Relaxed structures from a DFT study of the reaction N-H* + N-SiH2(NHtBu)* → (N)2SiH2* + tBuNH2 (later ligand exchange; following N-H* + SiH2(NHtBu)2 → N-SiH2(NHtBu)* + tBuNH2; the grafted Si is bonded to one NH of the surface) on β-Si3N4(0001) with 6.0 NH2 and 6.0 NH per nm²

They can include metastable forms and reference structures, such as a clean host or a free molecule. Learned potentials proposed many of the starting structures, and made any amorphous part.

A slab (H45N69Si46), relaxed in r2SCAN+rVV10 with the first 60 atoms held:
160
Lattice="13.1581 0 0 -6.5791 11.3953 0 0 0 27.5" pbc="T T F"
H 10.907 0.976 6
H 6.859 1.361 6
H 1.971 1.461 6
H 4.328 4.775 6
H 0.28 5.159 6
H 8.55 5.26 6
H -2.251 8.573 6
H 6.859 8.958 6
H 1.971 9.058 6
H 4.546 1.866 6.36
H -0.657 2.727 6.36
H 9.268 3.005 6.359
H -2.033 5.664 6.36
H 5.922 6.525 6.36
H 2.69 6.803 6.359
H 4.546 9.463 6.36
H -0.657 10.323 6.36
H -3.89 10.602 6.359
N 8.772 0 7.197
Si 10.487 0.212 7.197
Si 7.731 1.378 7.197
Si 1.52 2.207 7.197
N -0.203 2.392 7.197
N 4.609 2.426 7.197
N 8.752 2.779 7.197
N 2.193 3.798 7.197
Si 3.908 4.011 7.197
Si 1.152 5.177 7.197
Si 8.099 6.006 7.197
N -1.97 6.225 7.197
N 6.376 6.19 7.197
N 2.173 6.577 7.197
N -4.386 7.597 7.197
Si -2.672 7.809 7.197
Si 7.731 8.975 7.197
Si 1.52 9.804 7.197
N -0.203 9.989 7.197
N 4.609 10.023 7.197
N -4.406 10.375 7.197
N 4.386 0 8.649
N 10.985 1.02 8.649
N 1.97 1.372 8.649
N 6.782 1.406 8.649
Si 5.059 1.591 8.649
Si -1.152 2.42 8.649
Si 9.251 3.586 8.649
N -2.193 3.798 8.649
N 4.406 4.818 8.649
N 0.203 5.205 8.649
N 8.549 5.171 8.649
Si -1.52 5.39 8.649
Si 5.427 6.218 8.649
Si 2.672 7.384 8.649
N 4.386 7.597 8.649
N -2.173 8.617 8.649
N 1.97 8.969 8.649
N 6.782 9.003 8.649
Si 5.059 9.188 8.649
Si -1.152 10.017 8.649
Si -3.908 11.183 8.649
N 8.777 0.003 10.115
Si 10.497 0.195 10.099
Si 7.743 1.391 10.097
Si 1.509 2.207 10.101
N -0.215 2.392 10.092
N 4.618 2.411 10.095
N 8.763 2.794 10.095
N 2.196 3.797 10.129
Si 3.916 3.997 10.102
Si 1.159 5.184 10.099
Si 8.085 6.01 10.102
N -1.967 6.211 10.095
N 6.36 6.194 10.096
N 2.18 6.584 10.088
N 8.767 7.604 10.138
Si -2.667 7.8 10.105
Si 7.729 8.994 10.113
Si 1.508 9.809 10.09
N -0.217 9.989 10.094
N 4.616 10.002 10.116
N -4.396 10.389 10.095
N 6.802 1.421 11.549
Si 2.657 7.397 11.544
N 1.955 8.974 11.527
Si -3.889 11.202 11.546
N 11.015 0.986 11.552
N 1.965 1.375 11.551
Si 5.087 1.585 11.553
Si -1.155 2.406 11.555
Si 9.245 3.605 11.557
N 10.966 3.792 11.648
N 4.416 4.795 11.557
N 0.214 5.209 11.551
N 8.531 5.179 11.557
Si -1.505 5.381 11.554
Si 5.413 6.204 11.556
N 4.379 7.591 11.647
N -2.16 8.595 11.56
N 6.788 9.039 11.585
Si 5.06 9.184 11.598
Si -1.145 9.994 11.566
N -2.171 11.39 11.649
N -0.146 2.416 12.934
N 4.578 2.446 12.936
N 8.746 2.741 12.942
N -2.014 6.245 12.938
N 6.423 6.228 12.936
N 2.175 6.505 12.921
N -4.371 10.331 12.927
Si 10.489 0.226 13.011
Si 7.731 1.368 13.009
Si 1.549 2.2 13.017
Si 3.905 4.013 13.019
Si 1.145 5.147 13.012
Si 8.117 6.012 13.02
Si -2.673 7.819 13.024
Si 7.757 8.979 13.026
Si 1.562 9.815 12.998
N -0.137 9.981 12.958
N 4.513 9.99 13.034
N 8.787 0.015 13.115
N 2.2 3.79 13.18
N -4.381 7.597 13.179
H 4.181 1.814 13.629
H 9.505 2.686 13.622
H -0.481 3.098 13.614
H -2.424 5.612 13.623
H 2.933 6.454 13.6
H 6.04 6.844 13.649
H -3.617 10.289 13.611
H -0.47 10.667 13.637
N 10.916 1.152 14.405
N 6.746 1.256 14.421
N 2.11 1.374 14.427
N 4.345 4.898 14.434
N 0.147 5.077 14.421
N 8.671 5.185 14.431
N -2.241 8.716 14.435
N 2.217 9.022 14.374
Si 3.952 9.092 14.436
H 11.894 1.372 14.529
H 1.852 8.085 14.505
N 6.84 9.01 14.49
H 1.824 0.416 14.565
H 6.096 2.001 14.619
H 8.367 4.232 14.573
H 5.324 5.079 14.598
H -0.513 5.829 14.56
H 4.426 7.701 14.562
H -1.265 8.917 14.592
H 6.424 9.891 14.758
H 10.507 0.813 15.264
H 7.227 0.94 15.251
H 2.05 1.909 15.282
H 3.875 4.608 15.279
H 0.646 4.865 15.274
H 8.639 5.721 15.286
H -2.7 8.416 15.283
H 7.306 8.594 15.284
H 4.374 9.848 15.646

A slab (H45N69Si46), relaxed in r2SCAN+rVV10 with the first 60 atoms held:
160
Lattice="13.1581 0 0 -6.5791 11.3953 0 0 0 27.5" pbc="T T F"
H 10.907 0.976 6
H 6.859 1.361 6
H 1.971 1.461 6
H 4.328 4.775 6
H 0.28 5.159 6
H 8.55 5.26 6
H -2.251 8.573 6
H 6.859 8.958 6
H 1.971 9.058 6
H 4.546 1.866 6.36
H -0.657 2.727 6.36
H 9.268 3.005 6.359
H -2.033 5.664 6.36
H 5.922 6.525 6.36
H 2.69 6.803 6.359
H 4.546 9.463 6.36
H -0.657 10.323 6.36
H -3.89 10.602 6.359
N 8.772 0 7.197
Si 10.487 0.212 7.197
Si 7.731 1.378 7.197
Si 1.52 2.207 7.197
N -0.203 2.392 7.197
N 4.609 2.426 7.197
N 8.752 2.779 7.197
N 2.193 3.798 7.197
Si 3.908 4.011 7.197
Si 1.152 5.177 7.197
Si 8.099 6.006 7.197
N -1.97 6.225 7.197
N 6.376 6.19 7.197
N 2.173 6.577 7.197
N -4.386 7.597 7.197
Si -2.672 7.809 7.197
Si 7.731 8.975 7.197
Si 1.52 9.804 7.197
N -0.203 9.989 7.197
N 4.609 10.023 7.197
N -4.406 10.375 7.197
N 4.386 0 8.649
N 10.985 1.02 8.649
N 1.97 1.372 8.649
N 6.782 1.406 8.649
Si 5.059 1.591 8.649
Si -1.152 2.42 8.649
Si 9.251 3.586 8.649
N -2.193 3.798 8.649
N 4.406 4.818 8.649
N 0.203 5.205 8.649
N 8.549 5.171 8.649
Si -1.52 5.39 8.649
Si 5.427 6.218 8.649
Si 2.672 7.384 8.649
N 4.386 7.597 8.649
N -2.173 8.617 8.649
N 1.97 8.969 8.649
N 6.782 9.003 8.649
Si 5.059 9.188 8.649
Si -1.152 10.017 8.649
Si -3.908 11.183 8.649
N 8.777 0.003 10.115
Si 10.497 0.195 10.099
Si 7.743 1.391 10.097
Si 1.509 2.207 10.101
N -0.215 2.393 10.092
N 4.618 2.411 10.095
N 8.763 2.794 10.095
N 2.196 3.797 10.13
Si 3.916 3.997 10.102
Si 1.159 5.184 10.099
Si 8.085 6.01 10.102
N -1.967 6.211 10.095
N 6.36 6.194 10.096
N 2.18 6.584 10.088
N 8.766 7.604 10.139
Si -2.667 7.8 10.105
Si 7.729 8.995 10.113
Si 1.508 9.809 10.09
N -0.217 9.989 10.095
N 4.617 10.002 10.115
N -4.397 10.389 10.095
N 6.802 1.421 11.549
Si 2.657 7.397 11.544
N 1.955 8.974 11.527
Si -3.889 11.202 11.546
N 11.016 0.986 11.552
N 1.964 1.374 11.552
Si 5.087 1.584 11.553
Si -1.155 2.406 11.554
Si 9.245 3.605 11.558
N 10.966 3.792 11.648
N 4.416 4.795 11.558
N 0.214 5.21 11.551
N 8.53 5.179 11.557
Si -1.504 5.381 11.554
Si 5.413 6.204 11.556
N 4.379 7.591 11.646
N -2.159 8.595 11.56
N 6.788 9.039 11.585
Si 5.06 9.184 11.598
Si -1.145 9.994 11.566
N -2.171 11.39 11.649
N -0.146 2.419 12.933
N 4.577 2.446 12.936
N 8.747 2.741 12.943
N -2.014 6.244 12.938
N 6.422 6.228 12.937
N 2.175 6.505 12.921
N -4.37 10.33 12.927
Si 10.489 0.227 13.011
Si 7.732 1.368 13.009
Si 1.549 2.201 13.018
Si 3.905 4.013 13.02
Si 1.146 5.148 13.012
Si 8.117 6.011 13.021
Si -2.673 7.819 13.024
Si 7.757 8.979 13.026
Si 1.562 9.815 12.998
N -0.137 9.981 12.958
N 4.513 9.99 13.033
N 8.787 0.015 13.115
N 2.2 3.79 13.181
N -4.381 7.597 13.18
H 4.18 1.813 13.628
H 9.506 2.684 13.622
H -0.479 3.105 13.611
H -2.425 5.612 13.623
H 2.933 6.455 13.601
H 6.04 6.844 13.649
H -3.615 10.286 13.61
H -0.469 10.668 13.636
N 10.92 1.153 14.403
N 6.746 1.256 14.421
N 2.108 1.371 14.425
N 4.345 4.898 14.434
N 0.147 5.077 14.421
N 8.671 5.184 14.431
N -2.242 8.717 14.434
N 2.218 9.023 14.375
Si 3.954 9.093 14.436
H 11.898 1.383 14.512
H 1.853 8.087 14.506
N 6.839 9.011 14.49
H 1.822 0.413 14.56
H 6.096 2.002 14.618
H 8.37 4.231 14.571
H 5.324 5.078 14.599
H -0.513 5.829 14.561
H 4.426 7.702 14.565
H -1.265 8.919 14.59
H 6.425 9.893 14.758
H 10.528 0.807 15.268
H 7.229 0.945 15.252
H 2.053 1.902 15.283
H 3.874 4.609 15.279
H 0.644 4.862 15.274
H 8.637 5.719 15.287
H -2.698 8.415 15.283
H 7.306 8.596 15.283
H 4.377 9.852 15.645
